Relaxed structures: Im-3m W(100) on Imm2 SrSi6N8(100)

9 cells of W(100) on 2 of SrSi6N8(100), with [010] along [010]; the film is strained by +1.4% and −2.2% in the plane and +0.4% along its normal. The learned potential PET-MAD placed the film on the substrate, for up to three pairs of terminations. DFT then relaxed up to 6 Å on each side of the interface, with the rest of the substrate held and the rest of the film rigid, and the same atoms of each slab alone.

The interface (N80Si60Sr10W72), relaxed in r2SCAN+rVV10:
222
Lattice="0 9.2684 0 -9.6134 0 0 0 0 46.08" pbc="T T F"
N -9.262 4.637 6.975
N -4.455 4.637 6.975
N -6.465 2.546 7.794
N -1.658 2.546 7.794
Si -5.025 3.321 7.768
Si -0.218 3.321 7.768
Si -5.03 5.946 7.774
Si -0.223 5.946 7.774
N -6.464 6.727 7.794
N -1.658 6.727 7.794
Si -7.24 3.364 9.07
Si -2.433 3.364 9.07
Si -7.24 5.908 9.07
Si -2.434 5.908 9.07
N -8.914 2.849 9.156
N -4.107 2.849 9.156
N -8.914 6.42 9.16
N -4.107 6.42 9.16
Sr -4.868 9.264 9.433
Sr -0.062 9.264 9.433
N -6.558 2.812 10.614
N -1.751 2.812 10.614
N -6.556 6.452 10.616
N -1.75 6.452 10.616
Si -4.85 3.138 10.762
Si -0.044 3.138 10.762
Si -4.848 6.125 10.765
Si -0.042 6.125 10.765
N -6.997 9.266 10.794
N -2.191 9.266 10.794
N -9.308 4.631 11.418
N -4.501 4.631 11.418
Si -7.262 1.507 11.51
Si -2.456 1.507 11.51
Si -7.262 7.758 11.51
Si -2.455 7.758 11.51
N -8.972 1.814 11.666
N -4.166 1.814 11.666
N -8.972 7.451 11.669
N -4.166 7.451 11.669
Si -4.898 1.177 13.104
Si -0.091 1.177 13.104
N -6.56 1.702 13.104
N -1.753 1.702 13.104
Sr -7.21 4.634 13.104
Sr -2.404 4.634 13.104
N -6.56 7.567 13.104
N -1.753 7.567 13.104
Si -4.898 8.091 13.104
Si -0.091 8.091 13.104
N -8.967 1.829 14.536
N -4.16 1.829 14.536
N -8.967 7.439 14.536
N -4.16 7.439 14.536
Si -7.264 1.487 14.704
Si -2.457 1.487 14.704
N -9.346 4.634 14.742
N -4.539 4.634 14.742
Si -7.264 7.781 14.704
Si -2.457 7.781 14.704
N -6.942 0 15.398
N -2.136 0 15.398
Si -4.861 3.147 15.436
Si -0.054 3.147 15.436
Si -4.861 6.121 15.436
Si -0.054 6.121 15.436
N -6.564 2.805 15.605
N -1.757 2.805 15.605
N -6.564 6.463 15.605
N -1.757 6.463 15.605
Sr -4.807 0 17.036
Sr 0 0 17.036
N -8.963 2.933 17.036
N -4.156 2.933 17.036
Si -7.301 3.457 17.036
Si -2.495 3.457 17.036
Si -7.301 5.812 17.036
Si -2.495 5.812 17.036
N -8.963 6.336 17.036
N -4.156 6.336 17.036
N -6.564 2.805 18.467
N -1.757 2.805 18.467
N -6.564 6.463 18.467
N -1.757 6.463 18.467
Si -4.861 3.147 18.636
Si -0.054 3.147 18.636
Si -4.861 6.121 18.636
Si -0.054 6.121 18.636
N -6.942 0 18.673
N -2.136 0 18.673
N -9.346 4.634 19.33
N -4.539 4.634 19.33
Si -7.264 1.487 19.368
Si -2.457 1.487 19.368
Si -7.264 7.781 19.368
Si -2.457 7.781 19.368
N -8.967 1.829 19.536
N -4.16 1.829 19.536
N -8.967 7.439 19.536
N -4.16 7.439 19.536
Si -4.898 1.177 20.968
Si -0.091 1.177 20.968
N -6.56 1.702 20.968
N -1.753 1.702 20.968
Sr -7.21 4.634 20.968
Sr -2.404 4.634 20.968
N -6.56 7.567 20.968
N -1.753 7.567 20.968
Si -4.898 8.091 20.968
Si -0.091 8.091 20.968
N -8.956 1.821 22.38
N -4.162 1.832 22.381
N -8.956 7.447 22.38
N -4.162 7.436 22.381
Si -7.253 1.503 22.584
Si -2.454 1.5 22.57
N -4.574 4.634 22.621
Si -7.254 7.766 22.584
Si -2.455 7.769 22.57
N -9.287 4.634 22.707
N -6.957 0 23.294
N -2.179 0 23.297
Si -4.888 3.136 23.308
Si -0.01 3.121 23.341
Si -4.888 6.132 23.309
Si -0.01 6.147 23.341
N -6.57 2.78 23.544
N -1.72 2.789 23.471
N -6.57 6.489 23.543
N -1.72 6.48 23.471
Sr -9.433 0 24.645
Sr -4.671 0 24.679
N -4.13 2.795 24.829
N -4.129 6.474 24.83
N -8.927 2.703 24.901
Si -2.535 3.459 24.858
Si -2.534 5.81 24.858
N -8.926 6.566 24.901
Si -7.319 3.43 25.026
Si -7.318 5.838 25.026
N -1.951 2.914 26.39
N -1.951 6.354 26.39
Si -0.189 2.918 26.459
N -6.427 3.024 26.479
Si -4.665 2.989 26.498
N -9.548 4.634 26.54
N -6.427 6.244 26.479
Si -4.665 6.279 26.498
Si -0.188 6.351 26.459
N -4.274 4.634 26.903
W -2.482 4.634 28.03
W -2.691 1.792 28.125
W -6.188 4.635 28.143
W -2.691 7.477 28.125
W -6.09 1.679 28.196
W -6.09 7.59 28.196
W -9.167 1.345 28.298
W -9.166 7.924 28.298
W -9.045 4.634 28.387
W -4.344 0 29.582
W -4.343 3.105 29.65
W -4.343 6.164 29.65
W -1.227 0 29.737
W -7.481 0 29.788
W -7.545 3.06 29.848
W -1.117 3.085 29.795
W -7.545 6.209 29.848
W -1.117 6.184 29.795
W -5.913 1.536 31.342
W -2.771 1.543 31.31
W -5.94 4.635 31.341
W -2.737 4.635 31.306
W -5.913 7.733 31.342
W -2.771 7.726 31.31
W -9.165 1.52 31.377
W -9.149 4.635 31.417
W -9.165 7.749 31.377
W -7.54 0 32.923
W -4.333 0 32.884
W -1.16 0 32.91
W -7.534 3.085 32.937
W -4.335 3.094 32.894
W -1.148 3.085 32.925
W -7.534 6.184 32.937
W -4.335 6.176 32.894
W -1.148 6.184 32.925
W -9.146 1.545 34.513
W -5.942 1.545 34.513
W -2.738 1.545 34.513
W -9.146 4.635 34.513
W -5.942 4.635 34.513
W -2.738 4.635 34.513
W -9.146 7.724 34.513
W -5.942 7.724 34.513
W -2.738 7.724 34.513
W -7.544 0 36.062
W -4.34 0 36.062
W -1.135 0 36.062
W -7.544 3.09 36.062
W -4.34 3.09 36.062
W -1.135 3.09 36.062
W -7.544 6.179 36.062
W -4.34 6.179 36.062
W -1.135 6.179 36.062
W -9.144 1.545 37.714
W -5.94 1.545 37.714
W -2.735 1.545 37.714
W -9.144 4.635 37.714
W -5.94 4.635 37.714
W -2.735 4.635 37.714
W -9.144 7.724 37.714
W -5.94 7.724 37.714
W -2.735 7.724 37.714
W -7.538 0 39.12
W -4.334 0 39.12
W -1.13 0 39.12
W -7.538 3.09 39.12
W -4.334 3.09 39.12
W -1.13 3.09 39.12
W -7.538 6.179 39.12
W -4.334 6.179 39.12
W -1.13 6.179 39.12

The strained slab of Im-3m W(100) alone (W72), relaxed in r2SCAN+rVV10:
72
Lattice="0 9.2684 0 -9.6134 0 0 0 0 24" pbc="T T F"
W -2.904 1.377 6.574
W -9.123 1.553 6.644
W -5.71 1.713 6.574
W -6.106 4.464 6.574
W -2.717 4.646 6.643
W -8.915 4.803 6.574
W -9.313 7.556 6.574
W -5.921 7.735 6.644
W -2.504 7.89 6.574
W -7.516 0.005 8.011
W -1.108 3.095 8.009
W -4.312 6.185 8.01
W -1.076 0.029 8.072
W -7.544 3.067 8.071
W -4.28 3.119 8.072
W -7.485 6.208 8.071
W -1.135 6.157 8.072
W -4.34 9.246 8.072
W -9.118 1.55 9.703
W -5.916 1.548 9.662
W -2.705 1.55 9.662
W -9.12 4.637 9.662
W -5.91 4.639 9.662
W -2.709 4.639 9.703
W -9.114 7.728 9.662
W -5.914 7.728 9.703
W -2.712 7.727 9.662
W -7.516 0.004 11.227
W -4.311 0.005 11.24
W -1.107 0.004 11.24
W -7.515 3.094 11.24
W -4.311 3.093 11.24
W -1.107 3.094 11.227
W -7.516 6.182 11.24
W -4.311 6.183 11.227
W -1.106 6.183 11.24
W -9.118 1.549 12.836
W -5.913 1.549 12.836
W -2.709 1.549 12.836
W -9.118 4.639 12.836
W -5.913 4.639 12.836
W -2.709 4.639 12.836
W -9.118 7.728 12.836
W -5.913 7.728 12.836
W -2.709 7.728 12.836
W -7.515 0.004 14.386
W -4.311 0.004 14.386
W -1.106 0.004 14.386
W -7.515 3.094 14.386
W -4.311 3.094 14.386
W -1.106 3.094 14.386
W -7.515 6.183 14.386
W -4.311 6.183 14.386
W -1.106 6.183 14.386
W -9.115 1.55 16.038
W -5.911 1.55 16.038
W -2.706 1.55 16.038
W -9.115 4.639 16.038
W -5.911 4.639 16.038
W -2.706 4.639 16.038
W -9.115 7.728 16.038
W -5.911 7.728 16.038
W -2.706 7.728 16.038
W -7.51 0.004 17.444
W -4.305 0.004 17.444
W -1.101 0.004 17.444
W -7.51 3.094 17.444
W -4.305 3.094 17.444
W -1.101 3.094 17.444
W -7.51 6.183 17.444
W -4.305 6.183 17.444
W -1.101 6.183 17.444
